Relaxed surfaces of Mo3B2 (P4/mbm)

Miller indices refer to the conventional cell with roughly a = 6.0 Å, c = 3.1 Å. A slab's termination, or an adsorbate's site, needn't be the most stable one. Unless it was free, the lattice is the bulk crystal's, which may come from another functional.

A (201) slab (20 B and 30 Mo atoms), relaxed in r2SCAN:
50
Lattice="6.0102 0 0 0 8.7001 0 0 0 24.2468" pbc="T T F"
B 5.306 0.583 7.402
B 3.709 4.933 7.402
Mo 4.165 2.631 7.65
Mo 4.85 6.981 7.65
Mo 3.018 0.218 7.77
Mo 5.997 4.568 7.77
B 2.326 4.037 7.993
B 0.679 8.387 7.993
Mo 0.975 2.016 8.171
Mo 2.03 6.367 8.171
B 5.355 2.921 9.51
B 3.661 7.271 9.51
Mo 4.925 0.571 9.694
Mo 4.09 4.921 9.694
Mo 2.999 2.472 9.903
Mo 0.006 6.822 9.903
Mo 1.025 4.312 10.267
Mo 1.98 8.662 10.267
B 0.665 1.982 10.425
B 2.34 6.332 10.425
B 3.664 0.861 11.646
B 5.352 5.211 11.646
Mo 4.954 2.875 11.813
Mo 4.061 7.225 11.813
Mo 0 0.396 12.123
Mo 3.005 4.746 12.123
Mo 1.949 2.267 12.434
Mo 1.056 6.618 12.434
B 0.658 4.281 12.601
B 2.347 8.631 12.601
B 3.671 3.16 13.822
B 5.345 7.51 13.822
Mo 4.03 0.831 13.979
Mo 4.985 5.181 13.979
Mo 6.004 2.67 14.343
Mo 3.011 7.02 14.343
Mo 1.085 0.221 14.552
Mo 1.92 4.572 14.552
B 2.35 2.221 14.737
B 0.656 6.571 14.737
Mo 3.98 3.126 16.075
Mo 5.035 7.476 16.075
B 5.331 1.105 16.253
B 3.684 5.455 16.253
Mo 2.992 0.575 16.477
Mo 0.013 4.925 16.477
Mo 1.16 2.512 16.597
Mo 1.845 6.862 16.597
B 0.704 0.21 16.845
B 2.301 4.56 16.845

A (211) slab (40 B and 60 Mo atoms), relaxed in r2SCAN:
100
Lattice="8.7001 0 0 -4.1519 12.7817 0 0 0 24.7967" pbc="T T F"
Mo 8.663 0.036 7.432
B 6.133 5.883 8.056
Mo 2.019 11.956 8.149
B -0.279 12.244 8.058
B 2.682 2.814 8.208
Mo -0.307 5.532 8.156
B 4.952 9.177 8.208
Mo 6.662 3.603 8.284
Mo 0.197 9.957 8.282
B 4.048 10.676 8.325
Mo 4.132 4.56 8.441
Mo -2.338 10.985 8.425
B 7.009 1.248 8.507
Mo 0.35 2.387 8.529
B 1.796 4.282 8.511
Mo 2.638 8.834 8.556
Mo 4.696 1.667 8.718
B 0.583 7.604 8.651
Mo -1.713 8.081 8.737
Mo 2.301 0.734 9.162
Mo 4.568 7.128 9.201
Mo 2.095 6.252 9.867
B 6.15 0.308 10.033
B -0.271 6.701 10.028
Mo 4.322 12.652 9.964
B 5.012 3.505 10.168
B -1.424 9.899 10.165
Mo 0.206 4.345 10.325
Mo 2.468 10.687 10.303
Mo 6.381 5.372 10.354
Mo -0.042 11.739 10.35
Mo 2.641 3.204 10.505
Mo 4.919 9.602 10.501
B 4.074 5.096 10.591
B -2.361 11.497 10.589
B 0.668 1.931 10.716
Mo 7.046 2.384 10.701
B 2.94 8.321 10.713
Mo 0.605 8.748 10.726
Mo 4.554 1.477 11.341
Mo -1.886 7.874 11.349
Mo 2.077 0.608 11.986
B -0.258 1.014 12.041
Mo 4.348 7.005 12.005
B 2.016 7.388 12.006
B 7.292 4.244 12.172
B 0.867 10.626 12.166
Mo -0.011 6.141 12.326
Mo 2.245 12.536 12.332
Mo 2.472 5.042 12.398
Mo 4.746 11.433 12.398
Mo 4.955 3.943 12.471
Mo -1.453 10.33 12.464
B 6.352 5.84 12.624
B -0.075 12.24 12.63
B 2.929 2.697 12.791
Mo 0.596 3.079 12.792
B 5.202 9.07 12.756
Mo 2.867 9.476 12.811
Mo 6.83 2.211 13.447
Mo 0.391 8.608 13.455
Mo 4.339 1.336 14.071
B 2.005 1.763 14.083
Mo -2.102 7.7 14.096
B 4.276 8.153 14.081
B 0.871 4.988 14.205
B 3.154 11.369 14.207
Mo 0.026 0.482 14.295
Mo 2.303 6.881 14.291
Mo -1.436 4.712 14.442
Mo 0.834 11.127 14.446
Mo 4.738 5.74 14.472
Mo -1.676 12.179 14.493
B 6.368 0.185 14.632
B -0.067 6.579 14.628
B 5.216 3.384 14.769
B -1.205 9.776 14.764
Mo 5.171 10.214 14.833
Mo 2.849 3.833 14.93
Mo 0.376 2.957 15.596
Mo 2.643 9.35 15.635
Mo 6.657 2.003 16.06
B 4.361 2.48 16.146
Mo 0.249 8.417 16.079
Mo 2.306 1.251 16.241
B 3.149 5.802 16.286
Mo 4.594 7.698 16.267
B -2.065 8.837 16.29
Mo 0.812 5.525 16.355
Mo 3.13 11.882 16.371
Mo 4.747 0.128 16.514
Mo -1.718 6.481 16.513
B -3.256 12.19 16.472
B -0.007 0.907 16.588
Mo 5.251 4.552 16.64
B 2.263 7.27 16.589
Mo -1.227 10.911 16.648
B -1.188 4.201 16.741
B 1.071 10.622 16.739
Mo 4.981 10.048 17.365

A (111) slab (40 B and 60 Mo atoms), relaxed in r2SCAN:
100
Lattice="6.7834 0 0 -2.9166 13.2496 0 0 0 27.2208" pbc="T T F"
B 3.193 1.272 7.502
B -0.803 13.175 7.5
Mo 1.103 1.85 7.871
Mo -0.467 8.531 7.877
B 5.954 3.38 7.958
B 4.51 10.005 7.954
Mo -0.251 11.094 8.445
Mo 5.312 1.195 8.457
Mo 1.176 4.495 8.519
Mo 3.881 7.8 8.51
Mo 3.622 3.266 8.581
Mo -2.645 12.323 8.594
Mo 5.507 5.566 8.669
Mo 2.281 9.976 8.676
B 3.267 5.538 9.04
B 1.857 12.157 9.18
Mo 1.498 6.962 9.49
Mo 2.951 0.362 9.552
B -0.808 7.61 9.811
B 0.384 9.096 9.805
B 0.624 1.007 9.859
B 1.804 2.482 9.861
Mo -0.422 3.05 10.242
Mo -1.852 9.678 10.239
B 4.45 4.588 10.366
B 3.007 11.231 10.375
Mo 2.413 8.972 11.044
Mo 5.516 0.199 11.076
Mo 3.879 2.364 11.065
Mo 2.197 4.495 11.064
Mo -0.253 5.653 11.051
Mo 4.063 6.822 11.059
Mo 0.73 11.134 11.067
Mo -1.724 12.26 11.06
B 3.289 0.082 11.813
B 1.821 6.715 11.775
Mo 1.401 1.596 11.986
Mo -0.048 8.22 11.975
B 0.353 3.681 12.35
B 4.473 8.8 12.343
B -1.11 10.29 12.347
B 5.936 2.185 12.352
Mo 4.876 4.271 12.717
Mo 3.406 10.882 12.716
B 3.003 5.767 12.897
B 1.546 12.381 12.905
Mo 6.529 0.204 13.61
Mo 4.075 1.363 13.606
Mo 2.413 3.522 13.607
Mo 0.762 5.685 13.608
Mo 5.071 6.829 13.61
Mo 2.597 7.973 13.612
Mo 0.945 10.136 13.614
Mo -0.716 12.295 13.615
B 1.812 1.277 14.316
B 0.356 7.891 14.323
Mo -0.047 2.776 14.504
Mo -1.518 9.387 14.504
B 4.468 3.368 14.874
B 5.669 4.858 14.878
B 3.005 9.977 14.871
B 4.206 11.473 14.869
Mo 3.407 5.438 15.246
Mo 1.958 12.062 15.235
B 2.986 0.327 15.408
B 1.538 6.943 15.446
Mo 0.759 0.209 16.145
Mo 5.083 1.398 16.161
Mo 2.628 2.524 16.153
Mo 0.946 4.686 16.177
Mo -0.704 6.836 16.161
Mo 3.612 8.005 16.169
Mo 1.162 9.163 16.157
Mo -0.521 11.294 16.156
B 0.352 2.427 16.846
B -1.091 9.07 16.855
Mo 5.211 3.98 16.982
Mo 3.781 10.608 16.978
B 2.975 4.562 17.416
B 4.167 6.048 17.41
B 1.555 11.176 17.36
B 2.735 12.651 17.362
Mo 3.325 0.046 17.669
Mo 1.861 6.696 17.73
B 1.502 1.501 18.041
B 0.091 8.12 18.18
Mo 1.078 3.682 18.545
Mo 6.004 1.335 18.627
Mo 4.636 8.092 18.552
Mo -0.263 10.392 18.64
Mo -0.522 5.858 18.711
Mo 2.183 9.163 18.701
Mo 3.61 2.564 18.776
Mo -1.953 12.463 18.764
B 5.632 3.653 19.267
Mo 3.826 5.127 19.343
B 4.188 10.278 19.263
Mo 2.256 11.808 19.349
B 4.162 0.483 19.721
B 0.165 12.386 19.719

A (110) slab (12 B and 18 Mo atoms), relaxed in r2SCAN with the first 10 atoms held:
30
Lattice="3.1452 0 0 0 8.4997 0 0 0 26.8144" pbc="T T F"
Mo 1.573 2.125 11.54
Mo 0 0 12.195
Mo 0 4.25 12.195
Mo 1.573 6.375 12.851
B 0 2.125 13.366
Mo 1.573 0.656 14.32
Mo 1.573 3.594 14.32
B 0 5.42 14.32
B 0 7.329 14.32
B 0 2.125 15.275
Mo 1.573 6.375 7.57
Mo 0 4.26 7.9
Mo 0 8.489 7.9
Mo 1.573 2.125 8.696
B 0 6.375 9.166
B 0 1.163 10.049
B 0 3.087 10.049
Mo 1.573 4.884 10.053
Mo 1.573 7.865 10.053
B 0 6.375 11.023
Mo 1.573 6.375 15.795
Mo 0 0.011 16.461
Mo 0 4.239 16.461
Mo 1.573 2.125 17.095
B 0 6.375 17.535
B 0 1.221 18.512
B 0 3.029 18.512
Mo 1.573 4.909 18.569
Mo 1.573 7.841 18.569
B 0 6.375 19.261

A (221) slab (24 B and 36 Mo atoms), relaxed in r2SCAN with the first 22 atoms held:
60
Lattice="8.4997 0 0 4.2498 7.5915 0 0 0 24.6909" pbc="T T F"
B 2.125 2.178 10.358
Mo 6.375 3.769 10.811
B 5.42 1.644 11.149
B 7.329 1.644 11.149
Mo 4.25 5.439 11.149
Mo 8.5 5.439 11.149
Mo 10.625 7.109 11.486
B 2.125 1.109 11.939
Mo 3.594 2.947 12.029
Mo 9.155 2.947 12.029
B 10.625 4.784 12.119
Mo 6.375 6.375 12.572
Mo 4.25 0.454 12.909
Mo 8.5 0.454 12.909
B 5.42 4.25 12.909
B 7.329 4.25 12.909
Mo 6.375 2.124 13.247
B 2.125 3.716 13.7
Mo 3.594 5.553 13.79
Mo 9.155 5.553 13.79
B 10.625 7.39 13.879
Mo 2.125 1.39 14.333
Mo 10.625 6.045 7.537
Mo 4.257 0.211 7.688
Mo 8.492 0.211 7.688
B 2.987 3.986 7.725
B 9.763 3.986 7.725
Mo 2.125 1.818 8.185
B 6.375 7.086 8.403
B 6.375 3.504 8.497
Mo 4.854 5.329 8.561
Mo 7.895 5.329 8.561
Mo 6.375 1.156 9.107
Mo 4.288 2.829 9.242
Mo 8.461 2.829 9.242
B 9.669 6.624 9.424
B 11.58 6.624 9.424
Mo 10.625 4.459 9.864
Mo 0.64 0.332 10.239
Mo 3.609 0.332 10.239
B 6.375 6.096 10.177
Mo 4.244 3.042 14.686
Mo 8.506 3.042 14.686
B 5.414 6.849 14.663
B 7.336 6.849 14.663
Mo 6.375 4.757 14.968
B 6.375 2.415 15.518
Mo 4.855 0.539 15.647
Mo 7.895 0.539 15.647
B 10.625 6.345 15.554
Mo 10.625 4.056 15.965
B 1.237 1.922 16.474
B 3.013 1.922 16.474
Mo 4.256 5.633 16.454
Mo 8.494 5.633 16.454
Mo 6.375 7.323 16.614
B 6.375 1.521 17.049
Mo 4.951 3.164 17.088
Mo 7.799 3.164 17.088
B 6.375 5.023 17.31

A (301) slab (28 B and 42 Mo atoms), relaxed in r2SCAN:
70
Lattice="6.0102 0 0 0 11.1872 0 0 0 26.7014" pbc="T T F"
B 3.625 8.136 7.479
Mo 5.938 8.051 7.856
Mo 2.061 9.674 7.981
Mo 4.135 6.033 8.14
B 2.243 7.446 8.242
B 5.291 4.007 8.25
Mo 2.996 3.733 8.707
Mo 0.94 5.568 8.742
Mo 4.88 1.817 8.93
B 0.674 3.251 8.972
B 3.679 10.962 9.057
Mo 0.007 10.623 9.435
Mo 2.043 1.317 9.546
Mo 4.145 8.735 9.633
B 5.357 6.713 9.879
B 2.349 10.241 10.117
Mo 1.072 8.224 10.339
Mo 3 6.344 10.372
Mo 4.929 4.437 10.523
B 3.668 2.444 10.712
B 0.666 5.963 10.958
Mo 0.001 2.079 11.183
Mo 1.989 3.964 11.201
Mo 4.076 0.16 11.319
B 5.355 9.368 11.511
B 2.343 1.709 11.78
Mo 1.018 10.881 12.013
Mo 4.968 7.108 12.148
Mo 3.004 8.996 12.092
B 3.667 5.088 12.379
B 0.675 8.639 12.625
Mo 6.008 4.734 12.948
Mo 1.96 6.625 12.886
Mo 4.07 2.832 12.992
B 5.345 0.83 13.203
B 2.34 4.361 13.499
Mo 1.065 2.36 13.709
Mo 3.003 0.458 13.753
Mo 4.965 9.753 13.815
B 3.681 7.739 14.076
B 0.662 0.103 14.323
Mo 6.009 7.382 14.609
Mo 1.963 9.271 14.554
Mo 4.023 5.498 14.688
B 5.348 3.483 14.921
B 2.35 7.01 15.19
Mo 1.071 5.032 15.383
Mo 4.994 1.227 15.501
Mo 3.006 3.113 15.519
B 3.672 10.416 15.743
B 0.663 2.747 15.989
Mo 1.924 0.754 16.179
Mo 6.005 10.034 16.33
Mo 4.077 8.154 16.363
B 5.354 6.138 16.584
B 2.352 9.666 16.822
Mo 1.139 7.643 17.068
Mo 5.049 3.875 17.155
Mo 3.012 5.756 17.266
B 0.674 5.417 17.644
B 3.679 1.941 17.729
Mo 1.875 3.374 17.771
Mo 6.001 1.458 17.994
Mo 3.945 10.811 17.959
B 2.286 1.185 18.451
B 5.248 8.933 18.46
Mo 1.13 10.346 18.561
Mo 5.066 6.705 18.721
Mo 2.933 8.328 18.845
B 0.62 8.243 19.222
